Relaxed structures: Cs2ZnSiTe4

In Cs2ZnSiTe4, a fraction x of the Cs atoms was replaced by K. Every composition used one cell of 8 atoms with 2 of these sites, and the atoms and the lattice relaxed.

Cs2ZnSiTe4 (I-42m), relaxed in N12 (VASP):
{"group": "I-42m", "cell": {"a": 9.106, "c": 7.108}, "sites": [["Cs", "4c", 0, 0.5, 0], ["Si", "2b", 0, 0, 0.5], ["Te", "8i", 0.1479, 0.1479, 0.7316], ["Zn", "2a", 0, 0, 0]]}

Cs2ZnSiTe4 (I-42m), relaxed in ωB97X (VASP):
{"group": "I-42m", "cell": {"a": 9.255, "c": 7.184}, "sites": [["Cs", "4c", 0, 0.5, 0], ["Si", "2b", 0, 0, 0.5], ["Te", "8i", 0.1459, 0.1459, 0.7307], ["Zn", "2a", 0, 0, 0]]}

Cs2ZnSiTe4 (I-42m), relaxed in LDA (CP2K):
{"group": "I-42m", "cell": {"a": 8.824, "c": 7.014}, "sites": [["Cs", "4c", 0, 0.5, 0], ["Si", "2b", 0, 0, 0.5], ["Te", "8i", 0.1545, 0.1545, 0.7353], ["Zn", "2a", 0, 0, 0]]}

CsKZnSiTe4 (I222), relaxed in PBEsol (our DFT code):
{"group": "I222", "cell": {"a": 6.95, "b": 8.679, "c": 8.78}, "sites": [["Cs", "2d", 0, 0.5, 0], ["K", "2c", 0, 0, 0.5], ["Si", "2b", 0, 0.5, 0.5], ["Te", "8k", 0.2344, 0.3397, 0.6555], ["Zn", "2a", 0, 0, 0]]}

CsKZnSiTe4 (I222), relaxed in r2SCAN (our DFT code):
{"group": "I222", "cell": {"a": 7.037, "b": 8.859, "c": 9.001}, "sites": [["Cs", "2d", 0, 0.5, 0], ["K", "2c", 0, 0, 0.5], ["Si", "2b", 0, 0.5, 0.5], ["Te", "8k", 0.2326, 0.3434, 0.6515], ["Zn", "2a", 0, 0, 0]]}

CsKZnSiTe4 (I222), relaxed in N12 (VASP):
{"group": "I222", "cell": {"a": 6.994, "b": 8.803, "c": 8.95}, "sites": [["Cs", "2d", 0, 0.5, 0], ["K", "2c", 0, 0, 0.5], ["Si", "2b", 0, 0.5, 0.5], ["Te", "8k", 0.2315, 0.3442, 0.6506], ["Zn", "2a", 0, 0, 0]]}

CsKZnSiTe4 (I222), relaxed in ωB97X (VASP):
{"group": "I222", "cell": {"a": 7.084, "b": 8.935, "c": 9.144}, "sites": [["Cs", "2d", 0, 0.5, 0], ["K", "2c", 0, 0, 0.5], ["Si", "2b", 0, 0.5, 0.5], ["Te", "8k", 0.2303, 0.3466, 0.6476], ["Zn", "2a", 0, 0, 0]]}

CsKZnSiTe4 (I222), relaxed in LDA (CP2K):
{"group": "I222", "cell": {"a": 6.888, "b": 8.566, "c": 8.675}, "sites": [["Cs", "2d", 0, 0.5, 0], ["K", "2c", 0, 0, 0.5], ["Si", "2b", 0, 0.5, 0.5], ["Te", "8k", 0.235, 0.3379, 0.6574], ["Zn", "2a", 0, 0, 0]]}

K2ZnSiTe4 (I-42m), relaxed in PBEsol (our DFT code):
{"group": "I-42m", "cell": {"a": 8.439, "c": 6.847}, "sites": [["K", "4c", 0, 0.5, 0], ["Si", "2b", 0, 0, 0.5], ["Te", "8i", 0.1648, 0.1648, 0.7351], ["Zn", "2a", 0, 0, 0]]}

K2ZnSiTe4 (I-42m), relaxed in r2SCAN (our DFT code):
{"group": "I-42m", "cell": {"a": 8.605, "c": 6.945}, "sites": [["K", "4c", 0, 0.5, 0], ["Si", "2b", 0, 0, 0.5], ["Te", "8i", 0.161, 0.161, 0.7334], ["Zn", "2a", 0, 0, 0]]}

K2ZnSiTe4 (I-42m), relaxed in N12 (VASP):
{"group": "I-42m", "cell": {"a": 8.56, "c": 6.887}, "sites": [["K", "4c", 0, 0.5, 0], ["Si", "2b", 0, 0, 0.5], ["Te", "8i", 0.1603, 0.1603, 0.7322], ["Zn", "2a", 0, 0, 0]]}

K2ZnSiTe4 (I-42m), relaxed in ωB97X (VASP):
{"group": "I-42m", "cell": {"a": 8.721, "c": 7.007}, "sites": [["K", "4c", 0, 0.5, 0], ["Si", "2b", 0, 0, 0.5], ["Te", "8i", 0.1568, 0.1568, 0.731], ["Zn", "2a", 0, 0, 0]]}

K2ZnSiTe4 (I-42m), relaxed in LDA (CP2K):
{"group": "I-42m", "cell": {"a": 8.309, "c": 6.78}, "sites": [["K", "4c", 0, 0.5, 0], ["Si", "2b", 0, 0, 0.5], ["Te", "8i", 0.1672, 0.1672, 0.7359], ["Zn", "2a", 0, 0, 0]]}
